Relaxed surfaces of Ti2Ni3Zn (P-3m1)

Miller indices refer to the conventional cell with roughly a = 4.1 Å, c = 10.2 Å. A slab's termination, or an adsorbate's site, needn't be the most stable one. Unless it was free, the lattice is the bulk crystal's, which may come from another functional.

A (11-20) slab (30 Ni, 20 Ti and 10 Zn atoms), relaxed in PBEsol:
60
Lattice="7.1552 0 0 0 10.1617 0 0 0 22.9621" pbc="T T F"
Ti 3.578 0 7.16
Ti 5.993 1.829 7.346
Zn 1.216 3.37 7.346
Zn 5.94 6.792 7.346
Ti 1.163 8.333 7.346
Ti 3.578 5.081 7.387
Ni 1.196 0.774 7.528
Ni 3.601 2.483 7.466
Ni 3.554 7.679 7.466
Ni 5.959 9.388 7.528
Ni 6.022 4.306 7.55
Ni 1.133 5.855 7.55
Ni 4.678 0.718 9.24
Ni 2.477 9.444 9.24
Ti 0 0 9.418
Ti 2.377 1.825 9.392
Ni 7.094 2.489 9.421
Zn 4.754 3.342 9.444
Ni 2.425 4.326 9.403
Ni 4.73 5.835 9.403
Zn 2.401 6.82 9.444
Ni 0.061 7.673 9.421
Ti 4.778 8.337 9.392
Ti 0 5.081 9.487
Ti 3.578 0 11.481
Ni 1.209 0.79 11.481
Ti 5.917 1.762 11.481
Ni 3.53 2.497 11.481
Zn 1.181 3.405 11.481
Ni 5.938 4.226 11.481
Ti 3.578 5.081 11.481
Ni 1.217 5.936 11.481
Zn 5.974 6.757 11.481
Ni 3.625 7.665 11.481
Ti 1.238 8.4 11.481
Ni 5.946 9.372 11.481
Ti 0 0 13.544
Ni 7.094 2.489 13.541
Zn 4.754 3.342 13.518
Ti 0 5.081 13.475
Zn 2.401 6.82 13.518
Ni 0.061 7.673 13.541
Ti 2.377 1.825 13.57
Ni 2.425 4.326 13.559
Ni 4.73 5.835 13.559
Ti 4.778 8.337 13.57
Ni 4.678 0.718 13.722
Ni 2.477 9.444 13.722
Ni 1.196 0.774 15.434
Ni 6.022 4.306 15.412
Ni 1.133 5.855 15.412
Ni 5.959 9.388 15.434
Ni 3.601 2.483 15.496
Ni 3.554 7.679 15.496
Ti 5.993 1.829 15.616
Zn 1.216 3.37 15.616
Ti 3.578 5.081 15.575
Zn 5.94 6.792 15.616
Ti 1.163 8.333 15.616
Ti 3.578 0 15.802

A (10-14) slab (30 Ni, 20 Ti and 10 Zn atoms), relaxed in PBEsol:
60
Lattice="4.131 0 0 0 17.5513 0 0 0 23.2107" pbc="T T F"
Ti 2.066 14.734 7.232
Ti 2.066 11.69 7.335
Zn 2.066 2.955 7.422
Ti 2.066 0.152 7.483
Ni 0 1.587 7.629
Ni 0 4.325 7.637
Ti 2.066 5.778 7.563
Zn 2.066 8.737 7.577
Ni 0 13.276 7.587
Ni 0 16.167 7.581
Ni 0 7.188 7.66
Ni 0 10.261 7.694
Ni 2.066 13.249 9.213
Ni 2.066 16.125 9.322
Ni 2.066 4.332 9.543
Ti 0 8.672 9.475
Ti 0 11.781 9.485
Zn 0 0.044 9.562
Ni 2.066 1.492 9.553
Ti 0 2.915 9.581
Zn 0 5.78 9.646
Ni 2.066 7.198 9.628
Ni 2.066 10.454 9.594
Ti 0 14.768 9.553
Ni 0 10.205 11.46
Ni 0 13.269 11.528
Zn 2.066 14.717 11.506
Ti 2.066 0.025 11.605
Ni 0 1.447 11.579
Ti 2.066 5.714 11.584
Ti 2.066 8.8 11.605
Ti 2.066 11.887 11.627
Ni 0 16.154 11.632
Zn 2.066 2.883 11.705
Ni 0 4.332 11.683
Ni 0 7.396 11.751
Zn 0 0.005 13.649
Ni 2.066 7.146 13.617
Ni 2.066 10.403 13.583
Zn 0 11.821 13.565
Ti 0 14.685 13.63
Ti 0 2.832 13.657
Ti 0 5.82 13.725
Ti 0 8.929 13.736
Ni 2.066 13.269 13.667
Ni 2.066 16.109 13.658
Ni 2.066 1.476 13.889
Ni 2.066 4.351 13.998
Ni 0 7.339 15.517
Ni 0 1.434 15.63
Ni 0 4.325 15.624
Zn 2.066 8.864 15.634
Ni 0 10.412 15.551
Ti 2.066 11.823 15.648
Ni 0 13.276 15.573
Ni 0 16.013 15.582
Ti 2.066 17.449 15.728
Zn 2.066 14.646 15.789
Ti 2.066 5.911 15.875
Ti 2.066 2.866 15.979

A (0001) slab (12 Ni, 8 Ti and 4 Zn atoms), relaxed in PBEsol with the first 14 atoms held:
24
Lattice="4.131 0 0 -2.0655 3.5776 0 0 0 34.1517" pbc="T T F"
Ni 0 0 11.622
Ti 2.066 1.193 12.299
Ni 0 2.385 13.403
Ti 0 0 14.131
Ni 2.066 1.193 14.859
Ti 0 2.385 15.963
Ni 0 0 16.64
Zn 2.066 1.193 17.512
Ni 0 2.385 18.424
Ti 0 0 19.212
Ni 2.066 1.193 20
Zn 0 2.385 20.912
Ni 0 0 21.784
Ti 2.066 1.193 22.461
Zn 2.066 1.193 7.456
Ni 0 2.385 8.394
Ti 0 0 8.968
Ni 2.066 1.193 9.878
Zn 0 2.385 10.796
Ni 0 2.385 23.576
Ti 0 0 24.304
Ni 2.066 1.193 25.033
Ti 0 2.385 26.1
Ni 0 0 26.551

A (10-10) slab (18 Ni, 12 Ti and 6 Zn atoms), relaxed in PBEsol:
36
Lattice="4.131 0 0 0 10.1617 0 0 0 24.2402" pbc="T T F"
Zn 0 3.393 7.427
Ti 0 8.299 7.419
Ni 0 0.865 7.588
Ni 0 5.878 7.61
Ni 2.066 7.588 8.445
Ti 2.066 10.146 8.415
Ti 2.066 5.008 8.514
Ni 2.066 2.483 8.626
Ti 0 1.766 9.75
Ni 0 4.252 9.811
Zn 0 6.778 9.796
Ni 0 9.377 9.763
Ni 2.066 0.654 10.844
Ni 2.066 5.822 10.903
Ti 2.066 8.325 10.878
Zn 2.066 3.331 10.969
Ti 0 0 12.12
Ti 0 5.081 12.12
Ni 0 7.679 12.083
Ni 0 2.483 12.157
Ni 2.066 4.34 13.337
Zn 2.066 6.831 13.271
Ti 2.066 1.837 13.363
Ni 2.066 9.507 13.396
Zn 0 3.384 14.444
Ni 0 5.91 14.429
Ni 0 0.785 14.477
Ti 0 8.395 14.49
Ni 2.066 7.679 15.614
Ti 2.066 5.154 15.726
Ti 2.066 0.016 15.826
Ni 2.066 2.574 15.795
Ni 0 4.283 16.631
Ni 0 9.297 16.652
Ti 0 1.863 16.822
Zn 0 6.769 16.813

A (10-13) slab (30 Ni, 20 Ti and 10 Zn atoms), relaxed in PBEsol with the first 22 atoms held:
60
Lattice="4.131 0 0 2.0655 14.7801 0 0 0 26.6702" pbc="T T F"
Ni 4.131 5.755 11.34
Ti 2.066 7.38 11.322
Ti 2.066 4.388 11.632
Ti 2.066 1.397 11.941
Ni 4.131 3.022 11.923
Ni 4.131 0.066 12.269
Zn 4.131 13.38 12.456
Ni 2.066 11.888 12.614
Ti 4.131 10.48 12.861
Ni 2.066 9.072 13.109
Zn 4.131 7.579 13.267
Ni 2.066 6.113 13.454
Ni 2.066 3.157 13.8
Ti 4.131 4.782 13.782
Ti 4.131 1.791 14.091
Ni 2.066 0.424 14.382
Ti 2.066 13.579 14.401
Ni 4.131 12.248 14.729
Zn 2.066 10.783 14.916
Ni 4.131 9.29 15.074
Ti 2.066 7.882 15.321
Ni 4.131 6.474 15.569
Zn 2.066 3.702 7.593
Ni 4.131 5.011 7.605
Ni 4.131 2.233 7.898
Ti 2.066 0.823 7.986
Zn 4.131 12.768 8.291
Ni 2.066 14.169 8.295
Ni 2.066 11.439 8.732
Ti 4.131 9.998 8.83
Ti 4.131 7.011 9.029
Ni 2.066 8.485 9.164
Ti 4.131 3.988 9.531
Ni 2.066 5.672 9.46
Ni 2.066 2.55 9.829
Zn 4.131 1.14 10.039
Ni 4.131 14.478 10.151
Ti 2.066 13.075 10.426
Ni 4.131 11.653 10.615
Ni 4.131 8.705 10.921
Zn 2.066 10.203 10.862
Zn 2.066 4.993 15.669
Ni 4.131 3.599 15.921
Ti 2.066 2.197 16.233
Ni 4.131 0.458 16.309
Ti 4.131 13.938 16.559
Ti 4.131 10.996 16.85
Ni 2.066 12.526 17.005
Zn 4.131 8.119 17.333
Ni 2.066 9.725 17.259
Ni 2.066 6.603 17.538
Ti 4.131 5.295 17.789
Ni 2.066 3.885 17.864
Zn 4.131 2.376 18.148
Ni 2.066 0.855 18.201
Ni 4.131 12.714 18.649
Ti 2.066 14.29 18.713
Ni 4.131 9.894 18.976
Ti 2.066 8.342 19.136
Ti 2.066 11.313 19.18

A (10-13) slab (60 Ni, 40 Ti and 20 Zn atoms), relaxed in PBEsol:
120
Lattice="4.131 0 0 0 29.5603 0 0 0 26.9984" pbc="T T F"
Ti 0 0.11 7.398
Ti 0 26.642 7.644
Ti 2.066 11.801 7.718
Ni 2.066 28.271 7.744
Ni 0 13.18 7.826
Zn 2.066 8.947 8.248
Ni 0 10.44 8.195
Ni 2.066 25.293 8.179
Zn 0 23.75 8.267
Ti 2.066 6.023 8.64
Ni 0 7.448 8.55
Ni 2.066 22.206 8.582
Ti 0 20.806 8.672
Zn 2.066 3.186 8.91
Ni 0 4.587 8.937
Zn 0 18.014 8.931
Ni 2.066 19.392 8.976
Ni 0 1.781 9.142
Ti 0 15.254 9.332
Ni 2.066 16.713 9.305
Ni 0 28.346 9.341
Ni 2.066 13.706 9.394
Ti 2.066 0.454 9.466
Ti 0 12.234 9.81
Ti 2.066 27.007 9.8
Ni 2.066 10.901 10.046
Ni 0 25.724 10.027
Ti 2.066 23.939 10.149
Ti 0 9.142 10.17
Ni 2.066 7.715 10.471
Ni 0 22.499 10.489
Zn 0 6.311 10.721
Ni 2.066 4.872 10.789
Ni 0 19.656 10.84
Zn 2.066 21.098 10.769
Ti 0 3.479 11.047
Ti 2.066 18.253 11.101
Ni 2.066 2.089 11.303
Ni 0 16.843 11.257
Zn 0 0.623 11.403
Zn 2.066 15.42 11.381
Ni 0 14.059 11.491
Ni 2.066 28.782 11.614
Ti 2.066 12.667 11.867
Ti 0 27.412 11.903
Ni 0 10.93 11.983
Ni 2.066 25.736 11.969
Ti 2.066 9.593 12.245
Ti 0 24.383 12.228
Ti 2.066 6.558 12.626
Ni 0 8.205 12.607
Ti 0 21.344 12.649
Ni 2.066 23.033 12.593
Ni 0 5.2 12.997
Ni 2.066 19.955 13.048
Zn 2.066 3.77 13.134
Zn 0 18.51 13.181
Ni 0 2.295 13.277
Ni 2.066 17.047 13.305
Ti 2.066 0.895 13.499
Ti 0 15.675 13.499
Ni 2.066 14.303 13.693
Ni 0 29.056 13.721
Zn 0 12.841 13.817
Zn 2.066 27.581 13.864
Ni 2.066 11.396 13.951
Ni 0 26.151 14.002
Ti 0 10.007 14.349
Ni 2.066 8.318 14.405
Ni 0 23.146 14.391
Ti 2.066 24.793 14.372
Ti 0 6.968 14.77
Ti 2.066 21.757 14.753
Ni 2.066 5.615 15.029
Ni 0 20.421 15.016
Ti 0 3.939 15.095
Ti 2.066 18.684 15.132
Ni 2.066 2.569 15.384
Ni 0 17.292 15.507
Zn 0 1.167 15.596
Zn 2.066 15.93 15.617
Ni 0 14.508 15.741
Ni 2.066 29.261 15.695
Ti 2.066 13.098 15.897
Ti 0 27.872 15.951
Zn 2.066 10.253 16.229
Ni 0 11.695 16.158
Ni 2.066 26.479 16.209
Zn 0 25.039 16.278
Ni 0 8.852 16.51
Ni 2.066 23.636 16.527
Ti 2.066 7.412 16.85
Ti 0 22.209 16.829
Ni 0 5.627 16.971
Ni 2.066 20.45 16.952
Ti 2.066 4.344 17.198
Ti 0 19.117 17.189
Ti 2.066 1.337 17.533
Ni 2.066 17.645 17.604
Ni 0 3.005 17.658
Ni 2.066 14.638 17.693
Ti 0 16.097 17.666
Ni 0 0.01 17.857
Ni 2.066 11.959 18.022
Zn 0 13.337 18.068
Ni 0 26.764 18.061
Zn 2.066 28.165 18.088
Ti 0 10.545 18.327
Ni 2.066 9.144 18.416
Ni 0 23.903 18.448
Ti 2.066 25.328 18.358
Zn 0 7.601 18.731
Ni 2.066 6.058 18.819
Ni 0 20.911 18.804
Zn 2.066 22.403 18.75
Ni 0 18.171 19.172
Ni 2.066 3.08 19.254
Ti 2.066 19.55 19.28
Ti 0 4.709 19.354
Ti 0 1.68 19.601
